Relaxed structures: amorphous Sn59In33Ge8 oxide

A learned potential made each cell by melting and quenching, and DFT then relaxed it at 0 K.

A cell of the glass, with its volume free (Ge3In12O66Sn21), relaxed in r2SCAN+rVV10:
102
Lattice="10.9422 0 0 0 10.9422 0 0 0 10.9422" pbc="T T T"
O 5.202 1.592 0.131
O 2.169 3.592 0.114
O 10.781 1.989 0.221
O 7.298 6.51 0.156
O 7.91 3.365 0.272
O 5.125 5.124 0.265
O 4.46 7.844 0.279
Sn 2.874 9.268 0.339
Ge 1.619 1.774 0.476
O 10.506 5.716 0.5
O 1.237 10.868 0.707
O 2.572 5.89 1.236
O 9.488 10.472 1.443
O 7.374 1.121 1.474
Sn 5.739 6.677 1.518
In 5.797 10.63 1.525
O 6.71 8.617 1.641
O 3.793 10.443 1.646
Sn 3.367 4.068 1.77
O 9.213 7.66 1.934
O 1.776 8.405 1.885
O 2.426 2.152 2.028
O 10.141 3.903 2.082
O 5.166 3.725 2.538
Sn 10.045 5.942 2.472
In 0.411 9.947 2.566
Ge 8.565 0.708 2.683
O 7.032 6.431 3.115
O 4.408 6.732 3.067
Sn 2.306 6.796 3.057
O 10.179 1.146 3.261
Sn 7.98 8.464 3.283
In 3.254 0.813 3.365
O 5.355 0.777 3.433
O 2.483 4.747 3.56
O 7.907 2.294 3.696
O 0.464 6.651 3.665
O 7.731 10.436 3.703
Sn 9.782 3.052 3.871
O 1.972 10.325 3.927
O 10.034 9.202 3.982
Sn 5.799 2.673 4.118
O 5.67 8.926 4.063
O 9.205 4.993 4.19
O 3.668 2.454 4.701
Ge 4.851 7.52 4.653
O 0.518 2.803 4.873
Sn 7.53 5.742 4.981
O 3.084 7.62 4.998
O 8.274 7.689 5.09
In 5.931 10.675 5.246
Sn 2.223 3.785 5.382
O 6.382 4.181 5.357
Sn 9.875 9.946 5.758
O 6.185 1.727 5.945
O 5.897 6.781 5.865
In 2.359 9.695 5.876
O 9.079 0.734 6.204
O 0.637 10.837 6.192
O 3.599 4.892 6.368
O 4.188 10.336 6.426
O 0.893 5.159 6.507
O 6.878 9.587 6.727
In 0.021 1.776 6.768
O 8.374 5.913 6.906
O 9.437 3.23 6.96
In 2.432 6.575 7.048
O 1.303 8.33 6.99
O 1.87 2.626 7.143
Sn 7.681 7.822 7.108
In 5.318 3.976 7.188
O 9.49 8.758 7.303
In 7.752 1.752 7.394
Sn 10.123 5.029 7.708
O 4.021 7.736 7.931
In 5.226 9.472 8.153
O 5.971 0.586 8.521
O 5.902 5.49 8.505
O 4.128 2.993 8.607
Sn 0.163 8.651 8.624
O 10.924 6.642 8.718
O 6.799 3.007 8.799
Sn 2.211 3.502 8.925
O 6.852 8.077 8.927
O 0.268 10.647 8.868
O 2.644 5.51 9.048
O 0.251 3.9 9.196
Sn 4.248 1.143 9.39
O 8.806 1.132 9.433
O 8.902 4.888 9.376
In 4.46 6.556 9.552
O 2.267 1.509 9.748
O 3.813 10.145 9.653
Sn 6.994 4.735 9.991
O 1.644 8.253 10.052
O 9.63 8.954 10.156
Sn 7.103 1.487 10.399
Sn 10.163 0.033 10.51
In 1.267 6.248 10.489
O 6.891 10.267 10.635
Sn 7.791 8.472 10.731
Sn 9.896 3.839 10.873

A cell of the glass, with its volume free (Ge3In12O66Sn21), relaxed in r2SCAN+rVV10:
102
Lattice="10.8374 0 0 0 10.8374 0 0 0 10.8374" pbc="T T T"
Sn 1.399 2.395 0.023
O 8.609 7.178 0.194
O 3.277 9.528 0.233
In 7.614 5.199 0.326
O 0.105 8.678 0.268
O 2.763 6.686 0.377
O 4.423 0.996 0.709
O 9.48 4.212 0.665
O 10.437 1.408 0.828
Sn 8.655 2.44 1.123
O 4.323 4.329 1.33
Sn 5.426 2.647 1.492
O 6.525 8.665 1.487
O 7.089 1.277 1.64
O 1.25 3.724 1.637
O 8.846 9.904 1.614
O 1.853 1.07 1.685
O 7.156 3.798 2.017
In 9.707 8.014 2.045
O 0.403 6.608 2.105
Sn 3.373 10.507 2.052
Sn 2.316 7.239 2.18
Sn 10.486 4.776 2.374
O 4.054 8.255 2.626
O 1.691 9.084 2.585
Sn 7.224 10.347 2.664
Ge 0.449 1.47 2.786
In 2.972 4.015 2.826
O 8.805 5.908 2.761
Ge 5.711 7.751 2.811
O 9.918 2.697 2.854
O 5.242 10.685 3.002
O 4.101 2.315 3.091
O 5.947 6.098 3.096
O 10.645 0.076 3.598
O 2.648 5.884 3.592
Sn 7.399 4.97 3.905
O 1.337 2.313 4.127
O 9.538 8.725 4.104
O 6.473 8.757 4.078
O 2.973 10.819 4.079
O 7.9 0.295 4.417
O 0.217 4.782 4.378
O 8.335 3.382 4.668
O 5.839 3.934 4.747
In 1.674 9.17 4.672
Sn 3.189 1.792 4.934
Sn 5.017 10.037 4.961
Ge 9.603 10.53 5.087
In 10.311 3.077 5.272
O 3.166 3.785 5.31
O 0.782 7.291 5.42
O 5.084 1.158 5.54
Sn 1.764 5.526 5.497
O 8.321 6.096 5.537
O 3.557 8.814 5.543
In 7.018 2.092 5.575
Sn 9.659 7.619 5.767
O 9.713 1.247 6.037
O 0.346 9.905 6.006
O 3.449 6.211 6.214
Sn 4.794 4.694 6.264
O 8.746 9.37 6.435
O 5.932 6.269 6.637
O 2.304 1.373 6.729
O 5.769 9.454 6.732
O 6.799 3.643 7.238
O 9.548 3.686 7.173
O 1.29 4.494 7.187
In 4.475 7.814 7.186
Sn 7.658 5.766 7.484
O 7.443 0.983 7.587
O 9.634 6.781 7.653
In 1.393 10.517 7.792
Sn 7.351 9.745 7.876
O 4.379 4.154 8.123
In 9.482 1.796 8.153
In 2.78 2.821 8.154
O 7.08 7.652 8.389
O 3.265 9.561 8.41
Sn 10.594 4.719 8.541
O 4.793 1.511 8.599
O 0.902 8.475 8.589
O 10.505 0.177 8.797
Sn 6.494 2.481 8.849
O 3.862 6.963 8.958
O 8.41 5.002 9.153
O 0.175 2.913 9.318
Sn 10.068 7.67 9.527
O 8.607 9.289 9.504
O 2.256 1.019 9.56
O 5.999 9.832 9.599
Sn 4.148 0.031 9.736
O 0.351 6.052 9.828
Sn 2.451 8.085 9.79
O 8.206 1.945 9.955
O 2.659 3.697 10.038
In 4.187 5.187 10.193
Sn 6.853 8.123 10.373
O 6.042 3.531 10.473
In 9.949 10.47 10.707
O 5.943 6.376 10.776

A cell of the glass, with its volume free (Ge3In12O66Sn21), relaxed in r2SCAN+rVV10:
102
Lattice="10.9229 0 0 0 10.9229 0 0 0 10.9229" pbc="T T T"
O 5.467 1.843 0.12
In 2.287 4.68 0.088
In 0.163 2.443 0.162
O 0.09 4.462 0.199
O 9.968 9.303 0.161
O 1.542 9.491 0.169
Sn 5.673 3.877 0.372
O 7.714 0.529 0.5
O 4.048 8.33 0.623
O 6.831 8.439 0.67
O 5.838 5.856 0.844
O 1.83 6.457 1.051
Sn 8.315 9.69 1.123
In 3.517 1.687 1.285
O 3.809 3.8 1.261
O 1.356 1.264 1.439
O 9.285 2.705 1.425
O 8.894 5.798 1.397
Ge 7.745 1.834 1.654
Sn 0.772 10.293 1.835
O 6.597 3.087 1.992
In 7.17 6.608 2.292
O 9.77 10.763 2.37
O 0.488 8.475 2.647
Sn 4.249 8.909 2.58
O 5.326 10.57 2.633
Sn 9.47 4.369 2.689
O 8.372 8.397 2.744
O 2.604 10.264 2.873
O 0.539 4.157 2.965
In 1.367 6.275 3.075
O 7.638 1.021 3.286
O 5.807 7.801 3.321
O 3.876 1.917 3.421
O 3.124 7.478 3.408
O 7.724 4.902 3.527
Ge 9.931 8.109 3.503
O 10.244 6.41 3.736
Sn 5.729 0.911 4.163
O 0.539 0.963 4.233
O 9.542 2.707 4.16
Sn 9.412 0.608 4.299
Sn 2.534 0.548 4.546
O 2.533 5.02 4.482
Sn 0.514 3.116 4.732
O 9.81 9.377 4.77
Sn 3.954 3.606 4.936
O 5.868 2.811 5.003
O 5.063 5.341 4.989
In 6.609 8.356 5.159
Sn 3.458 6.741 5.265
O 6.808 10.547 5.319
O 2.296 2.452 5.382
Sn 7.02 4.58 5.366
O 4.298 0.363 5.494
O 7.606 6.516 5.621
O 1.425 7.299 5.564
O 4.588 8.309 5.798
O 10.791 4.63 5.906
O 2.045 10.154 5.966
In 0.381 9.011 6.177
O 9.053 0.5 6.335
O 8.371 3.414 6.505
O 0.232 2.199 6.95
O 3.77 3.741 7.011
O 7.38 8.717 7.049
In 3.852 9.784 7.049
O 3.131 6.341 7.239
O 6.381 4.796 7.342
In 0.902 6.247 7.342
O 10.097 7.673 7.312
Sn 7.26 10.657 7.335
Ge 10.094 3.794 7.374
In 7.91 6.819 7.668
In 2.137 2.841 7.94
Sn 10.104 0.804 8.076
O 3.129 0.927 8.14
O 6.589 1.62 8.138
O 0.378 9.983 8.136
Sn 4.549 5.289 8.169
O 0.72 4.411 8.291
O 9.079 5.075 8.256
O 5.467 10.314 8.345
Sn 7.447 3.418 8.403
O 9.368 2.593 8.749
O 5.846 6.863 8.708
O 2.899 8.991 8.848
O 8.726 10.391 8.771
Sn 10.021 8.613 9.193
Sn 4.908 1.123 9.295
O 4.985 3.734 9.368
O 0.668 7.229 9.402
Sn 2.007 10.697 9.511
O 8.574 7.289 9.642
O 0.348 0.919 9.73
O 3.564 6.134 9.919
O 2.2 2.84 10.077
O 7.51 4.089 10.279
In 9.346 5.419 10.346
Sn 5.525 7.403 10.546
Sn 2.315 7.72 10.461
O 3.579 0.265 10.65

A cell of the glass, with its volume free (Ge2In12O66Sn22), relaxed in r2SCAN+rVV10:
102
Lattice="11.0157 0 0 0 11.0157 0 0 0 11.0157" pbc="T T T"
O 5.955 7.625 0.008
In 10.515 10.301 0.265
Sn 7.941 7.559 0.399
O 4.248 5.529 0.454
O 1.282 0.531 0.715
O 5.893 2.361 0.776
In 10.187 4.733 0.832
Ge 6.873 3.762 0.856
Sn 6.333 0.459 1.018
O 8.595 3.393 1.037
O 2.448 3.031 1.094
O 0.801 5.931 1.183
O 9.248 8.895 1.226
Sn 2.706 10.147 1.174
O 8.406 0.443 1.283
O 0.93 9.069 1.307
O 4.378 0.226 1.542
In 2.59 5.07 1.692
O 10.975 2.804 1.926
In 5.091 7.038 1.863
Sn 10.925 7.521 2.066
O 3.584 8.547 2.155
Sn 9.238 1.949 2.326
O 6.563 4.687 2.339
O 7.145 7.469 2.27
O 9.45 6.093 2.399
O 6.437 10.558 2.818
In 1.868 2.304 3.062
O 10.186 0.36 3.194
O 3.929 5.91 3.15
In 8.446 9.967 3.153
O 2.461 10.73 3.172
O 7.481 2.261 3.361
O 1.247 7.254 3.516
O 1.829 4.373 3.618
Sn 4.625 0.042 3.665
O 9.906 8.446 3.704
O 3.841 1.912 3.904
Ge 7.144 4.061 3.919
Sn 8.44 7.025 3.894
Sn 2.388 8.811 3.932
O 7.06 5.801 4.626
O 7.455 8.653 4.618
O 8.743 3.693 4.811
Sn 2.903 5.522 4.843
O 4.108 9.428 4.827
O 0.968 1.84 4.931
Sn 10.802 0.242 5.149
O 5.957 3.693 5.201
O 0.892 9.634 5.191
O 8.758 0.04 5.297
O 5.761 0.764 5.301
O 9.778 6.245 5.354
In 7.61 1.797 5.615
O 2.284 7.367 5.662
Sn 4.538 2.368 5.784
O 4.438 6.419 5.821
In 0.138 7.762 5.805
O 3.086 3.777 6.047
Sn 9.539 4.597 6.486
Sn 6.157 5.968 6.48
In 7.795 9.393 6.483
In 4.052 8.432 6.673
O 3.178 1.19 6.759
Sn 1.552 2.413 6.863
O 0.436 4.045 6.911
O 9.566 8.537 7.048
O 10.898 0.946 7.096
O 6.313 7.91 7.129
O 8.801 2.751 7.24
O 7.663 5.009 7.255
O 6.005 2.331 7.399
O 2.413 9.581 7.635
O 7.882 0.028 7.831
O 0.712 7.201 7.863
O 5.085 10.177 7.958
O 5.349 5.077 8.237
O 9.813 5.557 8.3
Sn 9.385 1.279 8.459
Sn 3.202 0.176 8.59
Sn 6.888 3.784 8.648
O 4.02 7.561 8.68
Sn 6.189 0.733 8.781
In 0.844 5.172 8.793
Sn 9.775 7.54 8.801
O 1.729 1.612 8.884
O 2.669 4.215 8.882
Sn 1.873 8.344 9.153
In 5.877 8.606 9.229
O 7.622 2.085 9.507
Sn 3.845 5.663 9.527
O 8.01 8.276 9.463
O 4.472 1.325 9.563
O 10.987 8.979 9.665
O 2.033 6.582 10.047
O 10.303 1.043 10.155
O 0.025 3.762 10.166
O 2.921 9.797 10.204
O 6.482 10.457 10.348
O 6.9 4.746 10.426
Sn 1.168 2.254 10.744
O 9.526 6.536 10.744

A cell of the glass, with its volume free (Ge3In12O66Sn21), relaxed in r2SCAN+rVV10:
102
Lattice="10.9862 0 0 0 10.9862 0 0 0 10.9862" pbc="T T T"
O 7.484 5.044 0.018
O 9.581 1.535 0.309
Sn 5.66 1.834 0.337
O 4.851 8.286 0.447
O 2.243 10.782 0.389
O 7.561 10.258 0.472
O 10.421 9.808 0.604
O 5.067 3.76 0.708
In 0.433 0.768 0.775
In 1.543 5.855 0.982
O 7.325 2.691 1.288
Sn 5.643 9.913 1.293
O 2.208 7.805 1.373
O 10.72 5.116 1.63
O 9.344 7.454 1.559
Sn 6.575 4.544 1.827
In 4.159 6.944 1.989
In 8.841 9.431 2.034
O 5.622 0.806 2.101
O 6.239 6.466 2.154
Sn 2.257 9.594 2.226
Sn 8.94 2.445 2.432
O 10.94 2.365 2.365
O 2.944 5.211 2.47
O 4.157 9.554 2.646
O 1.077 0.107 2.759
O 8.453 4.521 2.75
O 8.782 0.438 2.971
Sn 9.665 6.128 3.008
O 6.832 9.332 2.979
O 5.379 3.944 3.411
In 6.669 0.451 3.88
O 3.114 2.012 3.881
O 10.026 9.476 3.875
Sn 1.089 1.748 3.989
O 4.473 7.106 4.037
O 7.685 2.377 4.092
Sn 3.365 4.092 4.064
In 6.485 7.424 4.056
O 1.872 8.771 4.105
O 8.509 7.114 4.328
O 0.12 6.435 4.394
O 1.288 3.706 4.464
Ge 9.527 0.006 4.66
O 10.296 1.552 5.014
Sn 6.371 3.472 5.151
Sn 3.199 7.886 5.31
In 0.083 8.418 5.282
O 6.689 5.475 5.402
O 5.62 1.332 5.453
O 2.589 5.667 5.53
O 7.974 10.662 5.464
In 3.666 0.746 5.71
O 1.627 0.798 5.828
O 4.423 3.714 5.821
Sn 0.603 5.002 5.776
O 4.244 9.648 5.835
O 9.582 4.731 5.963
Sn 8.312 6.333 6.247
O 10.32 10.325 6.403
O 7.024 8.106 6.5
O 1.643 8.048 6.627
O 4.459 7.238 6.745
O 9.623 7.803 6.805
O 7.154 2.946 6.952
Sn 8.47 9.502 7.121
O 0.33 3.116 7.22
In 4.092 5.267 7.162
Sn 0.242 1.001 7.311
Sn 5.274 8.937 7.465
In 6.111 1.352 7.697
In 9.023 3.458 7.703
O 0.634 5.775 7.728
O 4.13 0.761 7.808
O 6.7 10.317 7.892
O 8.009 5.387 7.985
O 9.378 1.359 8.208
O 2.858 4.016 8.324
Ge 1.315 7.388 8.262
Sn 0.956 4.064 8.924
O 5.321 4.858 8.895
O 2.85 6.807 8.873
O 0.612 8.841 8.892
O 1.344 0.952 9.002
O 3.75 9.261 8.967
O 5.68 7.607 9.075
O 9.074 9.8 9.056
Sn 6.891 6.074 9.435
O 10.05 3.992 9.515
Sn 3.233 0.28 9.601
O 6.926 1.709 9.665
O 8.607 7.182 9.873
Ge 4.058 7.684 9.943
Sn 8.488 0.488 10.021
O 3.918 2.158 10.201
Sn 3.822 4.185 10.155
Sn 10.161 8.411 10.208
O 0.309 6.66 10.312
O 1.827 4.131 10.744
O 5.013 10.968 10.661
In 9.541 5.49 10.897
O 3.851 6.103 10.961

A cell of the glass, with its volume free (Ge3In12O66Sn21), relaxed in r2SCAN+rVV10:
102
Lattice="10.955 0 0 0 10.955 0 0 0 10.955" pbc="T T T"
O 1.67 1.943 0.11
O 0.94 7.677 0.206
O 6.809 7.655 0.259
Sn 6.029 3.594 0.615
In 3.527 1.05 0.738
O 9.883 1.705 0.662
O 9.878 9.802 0.689
Sn 5.915 9.412 0.764
O 8.096 4.047 0.868
Sn 0.905 9.416 1.221
O 5.352 0.267 1.326
Sn 10.085 3.722 1.263
In 7.791 6.094 1.406
O 2.696 10.279 1.59
O 1.785 4.095 1.678
In 1.616 6.256 1.728
O 5.811 5.319 1.831
O 10.432 5.594 2.023
Sn 9.193 0.312 2.054
O 4.74 8.305 2.124
O 7.566 9.901 2.05
O 4.826 2.712 2.23
O 7.774 1.77 2.574
O 0.23 10.807 2.592
O 1.636 8.132 2.707
O 10.023 2.725 3.039
Sn 3.263 3.719 3.133
O 3.377 5.71 3.06
O 7.191 7.252 3.161
In 5.87 1.049 3.259
Sn 5.204 6.643 3.318
Sn 3.311 9.292 3.296
O 8.196 4.774 3.545
O 1.939 2.26 3.608
O 9.82 8.25 3.695
Ge 8.29 3.039 3.845
O 4.105 0.139 3.863
Sn 7.899 9.017 3.854
In 9.802 6.108 4.035
O 9.097 10.741 4.093
Sn 0.011 9.92 4.433
O 0.505 4.889 4.5
Sn 0.308 2.888 4.646
O 4.257 8.024 4.592
O 6.52 10.425 4.563
O 6.726 2.581 4.675
O 1.983 9.858 4.767
O 4.04 3.127 4.897
In 2.695 0.932 5.089
O 5.409 5.877 5.23
O 0.338 0.962 5.43
O 9.321 2.996 5.397
Sn 5.659 3.956 5.657
O 7.527 8.339 5.772
O 10.101 6.7 6.04
O 1.465 3.328 6.26
O 10.463 9.517 6.34
O 2.792 5.932 6.366
O 7.505 4.651 6.461
Sn 4.127 7.269 6.496
Sn 6.457 10.078 6.483
In 0.858 5.502 6.561
Sn 9.116 8.121 7.035
O 4.798 9.151 6.984
In 9.976 0.439 7.124
O 3.139 1.219 7.094
Ge 8.764 3.533 7.124
O 8.369 1.828 7.445
Ge 1.896 2.362 7.617
O 5.4 3.794 7.626
O 10.316 4.264 7.564
O 8.114 10.075 7.575
O 5.885 0.566 7.845
O 5.203 6.685 8.144
O 2.558 8.417 8.074
O 0.556 1.481 8.298
Sn 6.704 5.345 8.298
O 8.238 6.757 8.316
O 0.575 6.285 8.604
O 2.642 3.492 8.704
In 3.844 9.922 8.686
In 4.697 2.259 8.797
O 10.07 8.611 8.796
O 8.247 4.114 8.893
Sn 7.535 0.748 9.09
Sn 1.007 8.146 9.23
O 9.498 0.363 9.273
Sn 9.817 5.425 9.268
O 3.727 0.677 9.667
O 6.489 2.155 10.105
Sn 0.183 0.903 10.218
O 6.001 5.121 10.177
O 1.21 10.115 10.169
O 7.185 10.096 10.232
In 4.709 6.76 10.322
In 8.66 8.564 10.371
O 4.48 8.812 10.354
O 0.061 4.156 10.46
Sn 2.234 3.916 10.632
O 4.141 3.114 10.805
O 2.899 5.825 10.848
O 9.213 6.555 10.814
